Relaxed structures from a DFT study of an O vacancy near the interface of HfO2/SiO2 on Si0.75Ge0.25(001) strained to Si

They can include metastable forms and reference structures, such as a clean host or a free molecule. Learned potentials proposed many of the starting structures, and made any amorphous part.

A reaction's end (Ge22H5Hf33O129Si100, charge +1), relaxed in r2SCAN:
289
Lattice="10.8885 0 0 0 10.8885 0 1.0626 -0.3853 38.1647" pbc="T T T"
O 2.822 2.79 0.094
O 8.288 8.161 0.136
Si 4.034 3.881 0.216
Si 9.461 9.288 0.19
Si 1.577 1.767 0.323
Si 1.981 7.072 0.287
Si 4.046 9.409 0.257
Si 7.189 6.997 0.39
Si 7.49 1.821 0.476
Si 9.127 3.593 0.47
Ge 2.809 0.074 1.525
Si 0.225 8.154 1.485
Si 8.503 0.073 1.622
Si 5.662 2.792 1.594
Si 3.057 5.527 1.629
Ge 5.564 8.199 1.606
Ge 8.285 5.407 1.721
Ge 10.933 2.774 1.752
Si 4.274 1.395 2.915
Si 9.787 6.811 2.941
Si 1.498 9.542 2.949
Ge 6.994 9.638 2.938
Ge 1.534 4.235 2.974
Si 6.894 4.112 3.117
Si 4.316 6.832 3.094
Si 9.745 1.316 3.162
Si 5.589 0.061 4.345
Ge 2.907 2.757 4.326
Si 2.886 8.222 4.347
Ge 8.374 8.184 4.313
Si 0.237 -0.025 4.448
Si 8.321 2.735 4.407
Si 0.177 5.529 4.41
Si 5.628 5.495 4.492
Si 6.946 1.387 5.725
Si 1.539 6.875 5.728
Si 9.71 9.541 5.742
Si 4.259 9.573 5.738
Si 1.564 1.393 5.773
Si 4.229 4.125 5.753
Si 9.708 4.121 5.751
Si 7.018 6.86 5.79
Ge 8.325 0.023 7.103
Si 2.941 0.069 7.131
Ge 5.577 2.735 7.11
Si 11.071 2.758 7.124
Ge 2.873 5.498 7.127
Si 8.381 5.502 7.133
Si 5.629 8.218 7.128
Ge 11.032 8.166 7.135
Si 9.703 1.399 8.48
Si 1.512 4.125 8.52
Ge 6.96 4.153 8.488
Si 4.285 6.841 8.497
Ge 1.53 9.598 8.492
Si 6.973 9.56 8.526
Si 4.256 1.397 8.557
Si 9.693 6.818 8.568
Si 11.008 0.04 9.863
Si 5.657 0.054 9.897
Ge 8.319 2.739 9.886
Si 2.91 2.813 9.878
Si 5.582 5.479 9.898
Si 11.063 5.467 9.919
Ge 2.917 8.192 9.888
Si 8.324 8.205 9.901
Si 1.511 1.421 11.115
Si 9.679 4.112 11.245
Si 6.944 6.835 11.228
Si 4.299 9.593 11.22
Si 6.959 1.406 11.334
Si 4.264 4.137 11.335
Si 1.542 6.826 11.281
Si 9.665 9.576 11.285
Ge 2.908 0.12 12.485
Ge 11.018 2.674 12.544
Ge 8.259 5.445 12.631
Ge 5.563 8.154 12.644
Si 11.089 8.232 12.603
Si 8.333 0.064 12.694
Si 5.614 2.756 12.74
Si 2.923 5.545 12.689
Ge 1.505 4.1 13.9
Si 9.766 6.832 13.939
Si 1.603 9.615 13.869
Si 4.216 1.368 14.047
Si 9.731 1.333 14.072
Ge 6.864 9.689 14.112
Si 6.943 4.104 14.164
Si 4.184 6.912 14.184
Si 8.019 7.881 15.003
Si 2.584 2.519 15.243
Si 10.85 5.234 15.249
Si 0.5 0.172 15.319
Si 8.664 2.968 15.339
Si 3.206 8.773 15.346
Si 5.807 5.771 15.444
Si 4.967 10.453 15.369
O 1.519 1.382 15.75
O 9.741 4.139 15.796
O 7.037 6.854 15.762
H 0.691 5.906 16.341
O 3.073 3.296 16.577
O 8.169 2.178 16.674
O 11.15 10.218 16.713
H 5.36 -0.049 16.752
O 2.444 8.651 16.818
O 5.197 5.457 16.91
H 8.951 7.926 17.436
Si 1.26 9.365 17.704
Si 2.634 3.363 18.14
O 6.513 3.55 18.062
Si 7.882 2.687 18.195
O 1.105 3.942 18.247
O 10.101 5.858 18.242
Si 5.365 4.66 18.31
O 11.24 8.238 18.425
Si 9.839 7.429 18.516
O 9.27 3.413 18.661
O 2.742 1.887 18.756
O 3.867 4.222 18.778
O 1.961 10.284 18.824
Si 10.549 4.421 18.874
O 7.461 1.468 19.14
O 5.991 5.574 19.483
Si 2.101 0.757 19.709
O 9.052 7.659 19.925
O 0.608 1.298 20.074
O 6.73 10.024 20.17
Si 7.575 0.513 20.439
O 10.771 4.65 20.439
O 9.181 0.253 20.595
O 2.968 0.539 21.042
Si 6.425 5.174 21.003
Si 10.434 1.023 21.242
O 7.869 4.509 21.247
Si 9.224 7.963 21.51
Hf 6.031 8.775 21.519
O 5.309 4.143 21.607
O 6.434 6.641 21.708
O 7.118 1.174 21.828
O 3.264 5.729 21.839
O 10.379 8.955 21.815
O 4.177 8.192 22.03
O 10.048 2.39 22.098
Hf 9.736 4.43 22.052
O 2.884 3.106 22.326
O 9.367 6.552 22.345
O 1.574 7.684 22.321
O 7.879 8.548 22.305
Si 3.908 4.338 22.366
O 11.104 0.27 22.51
Si 3.036 7.162 22.542
O 5.412 10.253 22.761
Hf 3.178 1.012 22.964
O 11.316 4.786 23.337
Hf 0.735 9.218 23.326
O 2.627 9.93 23.462
Hf 7.593 6.611 23.563
Hf 6.607 0.819 23.723
O 4.929 1.928 23.76
O 1.626 1.791 23.92
O 3.858 4.569 24.023
O 6.484 4.973 23.998
Hf 10.464 1.512 24.148
O 8.434 1.947 24.194
O 8.878 4.824 24.154
O 3.367 7.185 24.217
O 5.891 7.59 24.231
Hf 4.458 9.175 24.324
Hf 1.87 3.803 24.365
O 11.49 7.801 24.842
Hf 10.449 6.01 24.922
O 10.663 10.57 24.91
O 8.756 7.432 24.991
O 6.243 10.12 25.073
O 3.738 0.307 25.238
Hf 7.516 3.571 25.201
Hf 5.049 5.889 25.165
O 11.022 3.043 25.439
O 6.598 1.64 25.728
O 1.399 5.453 25.652
Hf 4.557 2.168 25.903
O 2.737 2.986 26.086
O 5.6 3.98 26.109
Hf 2.174 7.289 26.197
O 3.731 8.746 26.216
O 6.719 6.238 26.492
O 3.775 5.995 26.687
O 8.618 9.744 26.706
O 9.814 5.966 26.796
Hf 6.835 10.614 26.943
O 1.469 0.748 27.024
Hf 8.312 7.561 26.98
O 1.294 9.092 27.048
Hf 10.535 10.393 26.972
O 8.01 3.728 27.088
Hf 3.031 10.448 27.09
O 9.935 1.425 27.205
Hf 0.952 2.686 27.342
O 4.703 0.864 27.533
O 6.509 8.782 27.733
Hf 6.523 4.889 28.07
O 9.985 7.919 28.205
O 1.962 6.877 28.252
O 7.279 1.103 28.373
O 10.402 3.882 28.381
O 2.252 3.762 28.499
Hf 8.89 2.464 28.556
O 4.914 3.643 28.628
Hf 3.394 5.44 28.674
O 8.035 6.145 28.725
Hf 9.968 5.822 28.931
O 5.237 6.359 29.023
O 2.778 9.696 29.046
O 10.63 10.308 29.049
Hf 0.846 8.483 29.156
Hf 5.606 1.855 29.377
O 0.93 1.836 29.518
O 7.307 3.439 29.576
Hf 5.77 8.3 29.563
O 5.418 10.455 29.831
O 3.737 1.481 30.071
O 11.082 6.906 30.292
Hf 2.36 2.938 30.377
O 9.286 1.856 30.453
O 7.389 8.177 30.535
O 2.913 5.084 30.557
Hf 3.618 10.338 30.694
Hf 10.904 0.462 30.761
O 9.537 4.645 30.901
O 4.405 8.441 31.061
O 0.919 9.335 31.062
O 5.852 2.481 31.408
Hf 7.93 3.218 31.566
O 1.951 0.833 31.77
O 1.051 3.663 31.821
Si 10.574 4.481 32.12
Si 7.71 8.377 32.106
O 3.495 3.35 32.246
O 7.067 4.905 32.229
Hf 11.16 7.84 32.307
O 2.388 7.187 32.43
O 9.168 7.812 32.378
O 9.879 0.066 32.45
O 7.459 9.924 32.477
Hf 2.509 5.159 32.626
Si 4.831 2.575 32.679
O 7.801 1.679 32.8
O 11.229 5.786 32.796
O 6.492 7.565 32.916
O 3.214 9.813 32.871
Si 8.403 0.218 33.087
O 4.264 1.092 33.059
O 4.715 5.915 33.105
Hf 4.051 7.925 33.125
Si 2.75 0.451 33.158
O 9.741 3.564 33.214
Si 6.364 5.911 33.243
O 5.438 3.304 34.008
O 11.198 8.705 34.094
O 1.918 0.76 34.472
O 2.424 5.164 34.591
O 8.25 0.038 34.712
O 7.176 5.812 34.657
Si 9.962 3.415 34.873
O 3.408 7.58 34.985
O 11.49 2.868 35.21
O 8.772 2.489 35.421
O 9.627 4.894 35.419
O 9.25 7.452 35.4
O 3.474 2.53 35.489
Si 5.1 2.784 35.529
Si 10.749 8.122 35.518
Si 1.94 1.951 35.579
Si 8.48 6.042 35.606
Si 2.424 6.422 35.601
Si 7.787 1.22 35.708
O 6.175 1.55 35.676
O 11.81 6.961 35.898
O 5.431 3.787 36.779
O 10.799 9.207 36.763
O 1.837 1.268 37.048
O 2.831 5.847 37.075
O 7.861 5.974 37.11
O 8.105 0.757 37.217
H 5.761 9.597 37.216
H 10.703 3.652 37.327
O 3.988 7.928 37.962

A reaction's end (Ge22H5Hf33O129Si100, charge +1), relaxed in r2SCAN:
289
Lattice="10.8885 0 0 0 10.8885 0 1.0626 -0.3853 38.1647" pbc="T T T"
O 2.86 2.775 0.076
O 8.332 8.142 0.132
Si 4.064 3.874 0.224
Si 9.493 9.282 0.21
Si 1.61 1.76 0.329
Si 2.019 7.072 0.301
Si 4.092 9.401 0.29
Si 7.224 6.99 0.41
Si 7.52 1.815 0.493
Si 9.163 3.585 0.493
Ge 2.848 0.071 1.549
Si 0.266 8.153 1.51
Si 8.534 0.065 1.644
Si 5.696 2.789 1.615
Si 3.091 5.519 1.645
Ge 5.611 8.194 1.642
Ge 8.326 5.403 1.744
Ge 0.089 2.768 1.771
Si 4.317 1.389 2.948
Ge 1.582 4.223 3.007
Si 9.833 6.803 2.974
Si 1.544 9.536 2.981
Ge 7.045 9.626 2.984
Si 6.939 4.104 3.145
Si 4.359 6.817 3.12
Si 9.79 1.307 3.183
Si 5.639 0.057 4.387
Si 8.372 2.728 4.438
Ge 2.958 2.751 4.371
Si 0.229 5.521 4.448
Si 2.938 8.214 4.381
Ge 8.431 8.175 4.365
Si 0.285 -0.029 4.481
Si 5.678 5.487 4.527
Si 1.616 1.381 5.819
Si 7.005 1.383 5.769
Si 4.287 4.12 5.801
Si 9.762 4.109 5.794
Si 7.07 6.843 5.842
Si 1.596 6.868 5.77
Si 9.773 9.537 5.792
Si 4.314 9.562 5.783
Ge 8.389 0.022 7.155
Si 2.997 0.057 7.184
Si 0.239 2.747 7.177
Ge 5.643 2.734 7.162
Ge 2.939 5.5 7.179
Si 8.442 5.486 7.191
Ge 0.215 8.165 7.188
Si 5.687 8.211 7.185
Si 4.326 1.386 8.604
Si 9.77 1.386 8.552
Si 1.576 4.122 8.565
Ge 7.031 4.132 8.564
Si 4.351 6.834 8.57
Si 9.759 6.817 8.617
Ge 1.608 9.579 8.568
Si 7.043 9.553 8.579
Si 11.073 0.014 9.936
Si 2.983 2.813 9.918
Si 5.728 0.046 9.954
Ge 8.391 2.715 9.981
Si 5.668 5.483 9.972
Si 11.135 5.469 9.969
Ge 3.003 8.19 9.992
Si 8.395 8.201 9.962
Si 1.591 1.415 11.15
Si 9.737 4.145 11.306
Si 7.022 6.851 11.316
Si 4.422 9.583 11.322
Si 7.031 1.353 11.432
Si 4.343 4.127 11.385
Si 1.603 6.814 11.363
Si 9.73 9.551 11.379
Ge 3.004 0.133 12.529
Ge 11.092 2.687 12.553
Si 3.025 5.547 12.746
Ge 8.366 5.502 12.73
Si 11.131 8.189 12.713
Si 8.373 -0.022 12.832
Si 5.694 2.75 12.797
Ge 5.731 8.201 12.797
Ge 1.61 4.068 13.91
Si 1.686 9.614 13.879
Si 4.337 1.335 14.115
Si 9.793 1.353 14.063
Si 9.8 6.845 14.137
Si 7.017 4.132 14.193
Si 4.29 6.926 14.24
Ge 7.096 9.522 14.429
Si 0.559 0.2 15.27
Si 2.672 2.491 15.257
Si 8.726 2.976 15.343
Si 10.96 5.182 15.267
Si 3.276 8.784 15.376
Si 5.895 5.776 15.518
Si 5.089 10.417 15.454
O 1.599 1.362 15.768
Si 8.344 7.801 15.768
O 9.845 4.088 15.853
O 7.129 6.733 16.064
H 0.804 5.802 16.397
O 3.053 3.307 16.609
O 8.144 2.187 16.658
O 11.129 10.258 16.664
O 2.441 8.668 16.829
H 5.305 -0.03 16.864
O 5.114 5.371 16.894
Si 1.209 9.37 17.632
Si 9.674 7.464 17.998
Si 2.548 3.364 18.141
O 6.411 3.477 18.105
Si 7.805 2.658 18.166
O 1.013 3.957 18.235
O 9.894 5.882 18.195
O 11.08 8.226 18.216
Si 5.273 4.612 18.302
O 2.629 1.872 18.744
O 9.167 3.414 18.683
O 3.779 4.202 18.827
Si 10.438 4.445 18.811
O 1.831 10.232 18.851
O 7.407 1.391 19.078
O 5.929 5.553 19.45
H 8.102 8.638 19.496
Si 2.003 0.731 19.684
O 8.781 7.941 19.676
O 11.41 1.284 20.068
O 6.744 9.901 20.104
Si 7.508 0.461 20.382
O 10.684 4.718 20.371
O 9.106 0.211 20.566
O 2.873 0.526 21.027
Si 6.365 5.172 20.964
Si 10.34 1.011 21.218
O 7.796 4.492 21.238
Si 9.145 8.028 21.406
Hf 5.926 8.764 21.545
O 5.254 4.155 21.597
O 6.394 6.665 21.643
O 10.396 8.909 21.622
O 7.014 1.098 21.766
O 3.188 5.717 21.815
O 4.069 8.177 21.888
Hf 9.685 4.431 21.986
O 9.98 2.392 22.053
O 9.249 6.569 22.115
O 2.837 3.101 22.32
Si 3.853 4.342 22.345
O 1.492 7.649 22.323
O 7.847 8.607 22.251
O 10.948 0.23 22.502
Si 2.969 7.16 22.497
O 5.281 10.273 22.739
Hf 3.127 1.003 22.932
O 11.26 4.796 23.291
Hf 0.657 9.203 23.271
O 2.536 9.915 23.442
Hf 7.567 6.628 23.488
Hf 6.544 0.824 23.692
O 4.877 1.939 23.736
O 1.547 1.773 23.859
O 3.804 4.587 23.999
O 6.442 5.011 23.952
Hf 10.397 1.505 24.132
O 8.364 1.965 24.132
O 8.834 4.872 24.078
O 5.845 7.636 24.114
O 3.336 7.218 24.171
Hf 1.811 3.794 24.317
Hf 4.38 9.208 24.336
O 11.435 7.806 24.816
Hf 10.414 6.005 24.904
O 8.724 7.444 24.921
O 10.611 10.569 24.895
O 6.195 10.136 25.039
Hf 7.465 3.594 25.15
Hf 5.007 5.922 25.113
O 3.687 0.301 25.205
O 10.971 3.055 25.402
O 1.366 5.456 25.613
O 6.555 1.658 25.692
Hf 4.516 2.185 25.876
O 2.686 2.981 26.035
O 5.556 4.001 26.052
Hf 2.128 7.295 26.173
O 3.694 8.75 26.215
O 6.675 6.27 26.437
O 3.74 6.011 26.644
O 8.573 9.76 26.668
O 9.767 5.981 26.764
Hf 6.789 -0.257 26.921
Hf 8.278 7.58 26.932
O 1.429 0.759 27.001
O 7.971 3.749 27.032
O 1.258 9.103 27.025
Hf 10.493 10.4 26.956
Hf 2.985 10.459 27.086
O 9.897 1.438 27.174
Hf 0.915 2.7 27.32
O 4.668 0.872 27.495
O 6.478 8.796 27.704
Hf 6.488 4.91 28.025
O 1.923 6.885 28.22
O 9.948 7.939 28.165
O 7.244 1.125 28.336
O 10.365 3.906 28.345
Hf 8.853 2.486 28.527
O 2.228 3.771 28.462
O 4.891 3.653 28.575
Hf 3.361 5.454 28.645
O 7.993 6.175 28.679
Hf 9.926 5.843 28.915
O 5.207 6.372 28.983
O 2.74 9.715 29.033
O 10.595 10.322 29.029
Hf 11.696 8.499 29.141
Hf 5.581 1.878 29.357
O 0.903 1.858 29.489
O 7.283 3.473 29.54
Hf 5.755 8.31 29.546
O 5.398 10.47 29.795
O 3.714 1.498 30.038
O 11.045 6.923 30.261
O 9.257 1.874 30.414
Hf 2.336 2.956 30.356
O 2.893 5.094 30.525
O 7.369 8.189 30.524
Hf 10.881 0.48 30.744
Hf 3.604 10.353 30.679
O 9.522 4.664 30.88
O 4.391 8.459 31.034
O 0.884 9.35 31.043
O 5.832 2.507 31.379
Hf 7.91 3.241 31.548
O 1.929 0.85 31.746
O 1.035 3.68 31.798
Si 10.558 4.497 32.105
Si 7.695 8.396 32.096
O 3.483 3.369 32.222
O 7.059 4.925 32.224
Hf 11.147 7.861 32.313
O 9.861 0.096 32.428
O 2.381 7.201 32.408
O 9.156 7.834 32.36
O 7.447 9.946 32.459
Hf 2.499 5.174 32.619
Si 4.818 2.593 32.664
O 7.782 1.699 32.77
O 11.219 5.805 32.772
O 3.192 9.828 32.84
O 6.481 7.584 32.909
O 4.25 1.101 33.011
Si 8.386 0.242 33.075
Si 2.733 0.468 33.138
O 4.709 5.933 33.093
Hf 4.039 7.94 33.12
O 9.734 3.58 33.199
Si 6.36 5.93 33.247
O 5.431 3.307 33.994
O 11.186 8.717 34.093
O 1.917 0.777 34.458
O 2.425 5.186 34.576
O 8.245 0.06 34.697
O 7.174 5.834 34.657
Si 9.965 3.428 34.866
O 3.4 7.598 34.968
O 11.495 2.878 35.197
O 8.773 2.5 35.401
O 9.628 4.909 35.403
O 9.249 7.466 35.395
O 3.478 2.541 35.469
Si 5.106 2.793 35.529
Si 10.747 8.133 35.529
Si 1.946 1.96 35.582
Si 8.48 6.055 35.615
Si 2.426 6.436 35.604
Si 7.794 1.233 35.715
O 6.182 1.558 35.663
O 11.807 6.964 35.878
O 5.446 3.791 36.776
O 10.819 9.209 36.773
O 1.86 1.275 37.046
O 2.846 5.87 37.071
O 7.878 5.978 37.121
O 8.128 0.775 37.217
H 10.72 3.638 37.337
H 5.81 9.589 37.25
O 4.043 7.916 37.973

A reaction's end (Ge22H5Hf33O129Si100, charge +1), relaxed in HSE06:
289
Lattice="10.8885 0 0 0 10.8885 0 1.0626 -0.3853 38.1647" pbc="T T T"
O 2.824 2.778 0.119
Si 4.033 3.868 0.229
O 8.291 8.155 0.163
Si 9.463 9.279 0.204
Si 1.582 1.754 0.336
Si 1.983 7.072 0.292
Si 4.045 9.405 0.267
Si 7.19 6.994 0.402
Si 7.485 1.812 0.494
Si 9.116 3.578 0.49
Ge 2.811 0.066 1.541
Si 0.227 8.147 1.495
Si 8.502 0.063 1.63
Si 5.659 2.785 1.61
Si 3.056 5.521 1.631
Ge 5.561 8.192 1.615
Ge 8.282 5.399 1.733
Ge 10.93 2.763 1.76
Si 4.274 1.387 2.926
Si 9.789 6.803 2.946
Ge 6.991 9.632 2.944
Ge 1.531 4.231 2.975
Si 1.495 9.533 2.959
Si 6.89 4.104 3.128
Si 4.313 6.821 3.1
Si 9.742 1.305 3.169
Ge 2.903 2.752 4.327
Si 2.886 8.214 4.35
Ge 8.373 8.175 4.312
Si 5.588 0.054 4.351
Si 8.32 2.727 4.409
Si 0.175 5.521 4.413
Si 0.236 -0.034 4.454
Si 5.625 5.488 4.499
Si 6.944 1.381 5.724
Si 1.536 6.869 5.726
Si 9.707 9.532 5.74
Si 4.257 9.566 5.739
Si 1.562 1.387 5.774
Si 4.224 4.119 5.753
Si 9.706 4.114 5.75
Si 7.017 6.854 5.79
Ge 8.323 0.016 7.098
Si 2.94 0.064 7.127
Ge 5.574 2.728 7.107
Si 11.069 2.752 7.121
Ge 2.87 5.492 7.125
Si 8.38 5.496 7.129
Si 5.628 8.212 7.125
Ge 11.03 8.159 7.131
Si 9.702 1.393 8.473
Si 1.509 4.119 8.515
Ge 6.957 4.149 8.481
Si 4.284 6.835 8.49
Ge 1.527 9.594 8.485
Si 6.97 9.554 8.52
Si 4.253 1.39 8.555
Si 9.691 6.811 8.564
Si 5.656 0.049 9.89
Si 11.006 0.037 9.854
Ge 8.318 2.733 9.875
Si 2.907 2.809 9.87
Si 5.577 5.475 9.889
Si 11.063 5.462 9.912
Ge 2.917 8.189 9.878
Si 8.322 8.2 9.89
Si 1.509 1.417 11.102
Si 9.679 4.105 11.232
Si 6.941 6.83 11.211
Si 4.3 9.587 11.21
Si 6.956 1.403 11.323
Si 4.261 4.133 11.324
Si 1.542 6.822 11.269
Si 9.663 9.573 11.27
Ge 2.908 0.118 12.471
Ge 11.016 2.667 12.533
Ge 8.256 5.439 12.608
Ge 5.564 8.148 12.631
Si 11.088 8.23 12.582
Si 8.335 0.062 12.676
Si 5.609 2.753 12.725
Si 2.926 5.546 12.676
Ge 1.503 4.102 13.88
Si 9.765 6.827 13.908
Si 1.601 9.61 13.851
Si 4.212 1.368 14.033
Si 9.728 1.327 14.06
Si 6.939 4.101 14.14
Ge 6.858 9.697 14.089
Si 4.186 6.908 14.173
Si 8.001 7.868 14.947
Si 2.579 2.519 15.227
Si 10.839 5.232 15.224
Si 0.502 0.168 15.299
Si 8.655 2.966 15.317
Si 3.207 8.77 15.323
Si 4.962 10.45 15.347
Si 5.811 5.765 15.428
O 1.514 1.381 15.718
O 7.039 6.852 15.733
O 9.727 4.14 15.756
H 0.663 5.902 16.325
O 3.057 3.292 16.564
H 5.36 -0.063 16.73
O 8.16 2.188 16.657
O 11.163 10.218 16.695
O 2.455 8.657 16.797
O 5.223 5.445 16.898
H 8.959 7.936 17.444
Si 1.275 9.371 17.685
Si 2.629 3.371 18.126
O 6.509 3.533 18.072
Si 7.888 2.688 18.181
O 1.107 3.957 18.244
O 10.119 5.874 18.244
Si 5.371 4.653 18.301
O 11.257 8.25 18.412
Si 9.858 7.443 18.514
O 9.268 3.432 18.63
O 2.729 1.9 18.749
O 3.868 4.225 18.752
O 1.977 10.294 18.8
Si 10.549 4.431 18.866
O 7.495 1.462 19.127
O 5.991 5.563 19.477
Si 2.1 0.76 19.693
O 9.084 7.676 19.927
O 0.602 1.277 20.064
O 6.732 10.029 20.158
Si 7.579 0.512 20.431
O 10.754 4.636 20.433
O 9.18 0.246 20.61
O 2.968 0.553 21.024
Si 6.416 5.173 21.001
Si 10.437 1.017 21.241
O 7.856 4.511 21.259
Si 9.226 7.96 21.516
Hf 6.028 8.772 21.5
O 5.295 4.155 21.607
O 6.422 6.64 21.701
O 7.11 1.174 21.813
O 3.253 5.74 21.849
O 10.363 8.953 21.865
O 4.181 8.194 22.023
O 10.053 2.384 22.093
Hf 9.727 4.427 22.051
O 2.88 3.122 22.331
O 9.36 6.545 22.338
O 1.582 7.705 22.323
O 7.869 8.532 22.29
Si 3.9 4.353 22.37
O 11.116 0.273 22.508
Si 3.039 7.177 22.545
O 5.437 10.235 22.762
Hf 3.164 1.022 22.946
O 11.297 4.778 23.343
Hf 0.745 9.228 23.34
O 2.644 9.943 23.457
Hf 7.586 6.612 23.556
Hf 6.607 0.822 23.71
O 4.914 1.907 23.75
O 1.623 1.805 23.911
O 3.855 4.577 24.024
O 6.482 4.977 24.009
Hf 10.468 1.523 24.14
O 8.432 1.953 24.19
O 8.87 4.828 24.152
O 3.37 7.2 24.217
O 5.89 7.585 24.241
Hf 4.466 9.183 24.329
Hf 1.867 3.812 24.372
O 11.489 7.808 24.848
Hf 10.442 6.016 24.919
O 10.672 10.589 24.913
O 8.751 7.422 24.988
O 6.246 10.132 25.076
Hf 7.511 3.576 25.207
Hf 5.05 5.887 25.176
O 3.737 0.303 25.258
O 11.028 3.038 25.443
O 1.393 5.463 25.642
O 6.591 1.651 25.708
Hf 4.552 2.161 25.891
O 2.735 2.988 26.081
O 5.596 3.98 26.115
Hf 2.174 7.294 26.201
O 3.725 8.751 26.217
O 6.717 6.238 26.503
O 3.768 6.001 26.691
O 8.628 9.746 26.706
O 9.812 5.973 26.795
Hf 6.848 -0.27 26.942
O 1.475 0.75 27.038
Hf 8.317 7.558 26.981
Hf 10.545 10.406 26.976
O 8 3.728 27.097
O 1.297 9.098 27.058
Hf 3.035 10.448 27.104
O 9.944 1.433 27.221
Hf 0.952 2.686 27.349
O 4.707 0.881 27.534
O 6.524 8.796 27.741
Hf 6.526 4.896 28.081
O 9.989 7.91 28.21
O 1.96 6.878 28.252
O 7.276 1.114 28.365
O 10.401 3.886 28.383
O 2.255 3.76 28.504
Hf 8.888 2.472 28.563
O 4.92 3.662 28.651
Hf 3.396 5.441 28.678
O 8.04 6.15 28.726
Hf 9.972 5.829 28.932
O 5.232 6.374 29.025
O 10.635 10.305 29.048
O 2.783 9.695 29.06
Hf 0.846 8.485 29.159
Hf 5.607 1.861 29.379
O 0.931 1.841 29.534
O 7.309 3.438 29.587
Hf 5.779 8.311 29.57
O 5.418 10.459 29.824
O 3.743 1.486 30.078
O 11.082 6.908 30.294
Hf 2.363 2.942 30.383
O 9.279 1.848 30.452
O 7.392 8.192 30.548
O 2.905 5.08 30.557
Hf 3.627 10.346 30.703
Hf 10.901 0.459 30.763
O 9.549 4.628 30.924
O 4.423 8.459 31.075
O 0.905 9.333 31.064
O 5.862 2.472 31.42
Hf 7.936 3.215 31.576
O 1.955 0.823 31.775
O 1.067 3.662 31.837
Si 10.588 4.472 32.138
Si 7.721 8.382 32.115
O 3.511 3.359 32.24
O 7.076 4.899 32.251
Hf 11.166 7.836 32.313
O 2.403 7.189 32.435
O 9.177 7.816 32.378
O 9.886 0.072 32.456
O 7.473 9.925 32.496
Hf 2.521 5.163 32.63
Si 4.834 2.574 32.683
O 7.817 1.68 32.812
O 11.246 5.784 32.793
O 6.51 7.565 32.924
O 3.223 9.817 32.876
Si 8.416 0.221 33.099
O 4.259 1.095 33.057
O 4.734 5.927 33.115
Hf 4.063 7.929 33.133
Si 2.751 0.45 33.163
O 9.769 3.562 33.241
Si 6.381 5.916 33.255
O 5.431 3.293 34.019
O 11.195 8.695 34.104
O 1.921 0.762 34.475
O 2.438 5.178 34.593
O 8.263 0.04 34.723
O 7.189 5.82 34.669
Si 9.979 3.409 34.897
O 3.424 7.587 34.992
O 11.504 2.863 35.242
O 8.793 2.477 35.437
O 9.628 4.883 35.443
O 9.267 7.44 35.417
O 3.483 2.511 35.505
Si 5.106 2.77 35.539
Si 10.76 8.116 35.53
Si 1.95 1.938 35.595
Si 8.489 6.038 35.622
Si 2.442 6.43 35.605
Si 7.8 1.218 35.719
O 6.19 1.546 35.676
O 11.83 6.968 35.905
O 5.433 3.763 36.795
O 10.803 9.194 36.78
O 1.853 1.246 37.057
O 2.842 5.855 37.079
O 7.865 5.976 37.121
O 8.102 0.761 37.231
H 5.757 9.594 37.227
H 10.682 3.633 37.343
O 3.981 7.933 37.978
